Relaxed surfaces of MoRu8 (I4/mmm)

Miller indices refer to the conventional cell with roughly a = 8.1 Å, c = 3.8 Å. A slab's termination, or an adsorbate's site, needn't be the most stable one. Unless it was free, the lattice is the bulk crystal's, which may come from another functional.

A (301) slab (5 Mo and 40 Ru atoms), relaxed in r2SCAN:
45
Lattice="8.0712 0 0 4.0304 6.9928 0 0 0 23.3924" pbc="T T F"
Ru 1.357 0.784 7.368
Ru 4.011 0.753 7.384
Ru 6.734 0.771 7.389
Ru 2.655 3.099 7.384
Mo 5.368 3.102 7.403
Ru 8.086 3.111 7.398
Ru 4.031 5.449 7.389
Ru 9.392 5.427 7.41
Ru 6.733 5.452 7.398
Ru 8.049 1.552 9.443
Ru 5.364 6.199 9.443
Mo 2.679 1.548 9.472
Ru 5.393 1.563 9.47
Ru 4.047 3.892 9.47
Ru 6.697 3.87 9.476
Ru 9.416 3.889 9.478
Ru 8.071 6.216 9.478
Ru 10.763 6.219 9.452
Mo 0 0 11.696
Ru 5.357 0.009 11.684
Ru 4.04 2.335 11.705
Ru 6.717 2.343 11.696
Ru 9.419 2.356 11.709
Ru 2.683 4.637 11.684
Ru 5.384 4.65 11.696
Ru 8.061 4.658 11.688
Ru 6.744 6.984 11.709
Ru 1.339 0.774 13.941
Ru 4.03 0.776 13.914
Ru 6.738 0.794 13.949
Ru 2.685 3.104 13.914
Ru 5.405 3.123 13.917
Ru 8.054 3.101 13.922
Ru 4.052 5.441 13.949
Ru 6.708 5.43 13.922
Mo 9.422 5.445 13.92
Ru 5.368 1.541 15.995
Ru 8.07 1.543 16.003
Ru 2.71 1.566 15.983
Ru 4.016 3.882 15.995
Mo 6.734 3.891 15.989
Ru 9.446 3.894 16.008
Ru 5.367 6.221 16.003
Ru 8.091 6.24 16.008
Ru 10.745 6.209 16.025

A (211) slab (4 Mo and 32 Ru atoms), relaxed in r2SCAN:
36
Lattice="6.019 0 0 -1.8015 7.8676 0 0 0 24.1881" pbc="T T F"
Ru 1.778 1.768 7.413
Ru 1.159 4.413 7.44
Ru 0.551 7.042 7.425
Mo 0.053 0.026 8.269
Ru -0.581 2.65 8.282
Ru -1.14 5.22 8.259
Ru 3.032 3.456 8.941
Ru 3.567 0.821 8.963
Ru 2.41 6.054 9.007
Ru 1.217 1.629 9.882
Ru 0.611 4.288 9.896
Ru -0.005 6.905 9.9
Ru 4.214 5.132 10.744
Mo 4.853 2.51 10.804
Ru 3.633 7.718 10.789
Ru 3.038 0.687 11.645
Ru 2.415 3.307 11.645
Ru 1.836 5.931 11.632
Ru 0.001 4.138 12.543
Ru -0.622 6.757 12.543
Ru 0.58 1.514 12.556
Ru 4.221 2.313 13.444
Mo 3.582 4.935 13.384
Ru 3 7.594 13.399
Ru 2.421 0.539 14.288
Ru 1.805 3.157 14.292
Ru 1.199 5.815 14.306
Ru 0.006 1.39 15.181
Ru -0.616 3.989 15.247
Ru -1.151 6.623 15.225
Ru 3.555 2.225 15.929
Ru 2.997 4.795 15.906
Mo 2.363 7.418 15.919
Ru 1.257 3.031 16.748
Ru 1.865 0.403 16.763
Ru 0.638 5.677 16.775

A (100) slab (3 Mo and 24 Ru atoms), relaxed in r2SCAN with the first 9 atoms held:
27
Lattice="3.8023 0 0 0 8.0764 0 0 0 25.3579" pbc="T T F"
Ru 1.901 1.337 11.328
Mo 1.901 4.038 11.328
Ru 1.901 6.74 11.328
Ru 0 0 12.665
Ru 0 2.678 12.689
Ru 0 5.399 12.689
Ru 1.901 1.361 14.006
Ru 1.901 4.038 14.03
Ru 1.901 6.716 14.006
Ru 0 2.715 7.429
Ru 0 5.362 7.429
Mo 0 0 7.475
Ru 1.901 1.35 8.565
Ru 1.901 4.038 8.554
Ru 1.901 6.726 8.565
Ru 0 0 9.966
Ru 0 2.695 9.971
Ru 0 5.382 9.971
Mo 0 0 15.36
Ru 0 2.675 15.353
Ru 0 5.401 15.353
Ru 1.901 1.349 16.828
Ru 1.901 4.038 16.783
Ru 1.901 6.727 16.828
Ru 0 0 17.913
Ru 0 2.705 17.881
Ru 0 5.371 17.881

A (411) slab (6 Mo and 48 Ru atoms), relaxed in r2SCAN:
54
Lattice="8.0712 0 0 1.3539 8.8234 0 0 0 24.4788" pbc="T T F"
Ru 2.674 4.843 7.414
Ru 5.376 4.832 7.419
Ru 8.075 4.94 7.449
Mo 1.344 2.747 7.981
Ru 4.059 2.697 7.975
Ru 6.702 2.711 7.957
Ru 2.695 0.39 8.576
Ru 5.37 0.433 8.585
Ru 8.06 0.404 8.573
Ru 2.713 7.002 9.037
Ru 5.361 6.997 9.042
Ru 8.096 6.994 9.078
Ru 1.371 4.708 9.603
Ru 4.012 4.693 9.551
Mo 6.705 4.694 9.6
Ru 2.664 2.471 10.199
Ru 5.393 2.464 10.198
Ru 8.081 2.457 10.195
Ru 1.345 0.215 10.726
Ru 6.718 0.213 10.745
Ru 4.033 0.201 10.777
Ru 1.334 6.793 11.338
Mo 4.044 6.835 11.283
Ru 6.76 6.803 11.356
Ru 2.691 4.492 11.993
Ru 5.385 4.478 11.996
Ru 8.075 4.512 11.983
Ru 1.35 2.281 12.486
Ru 4.037 2.26 12.496
Ru 6.727 2.295 12.482
Ru 4.06 8.803 13.141
Ru 6.706 8.793 13.123
Mo 1.35 8.761 13.195
Ru 5.394 6.559 13.734
Ru 8.079 6.571 13.702
Ru 2.696 6.558 13.753
Ru 1.377 4.302 14.28
Ru 4.031 4.316 14.284
Ru 6.719 4.309 14.28
Ru 2.669 2.064 14.876
Mo 5.407 2.079 14.879
Ru 8.1 2.08 14.928
Ru 2.682 8.594 15.442
Ru 5.37 8.602 15.401
Ru 8.105 8.599 15.437
Ru 6.742 6.34 15.893
Ru 1.345 6.383 15.903
Ru 4.052 6.369 15.906
Mo 2.697 4.025 16.498
Ru 5.41 4.062 16.522
Ru 8.053 4.076 16.504
Ru 4.037 1.833 17.03
Ru 1.367 1.93 17.065
Ru 6.736 1.94 17.06
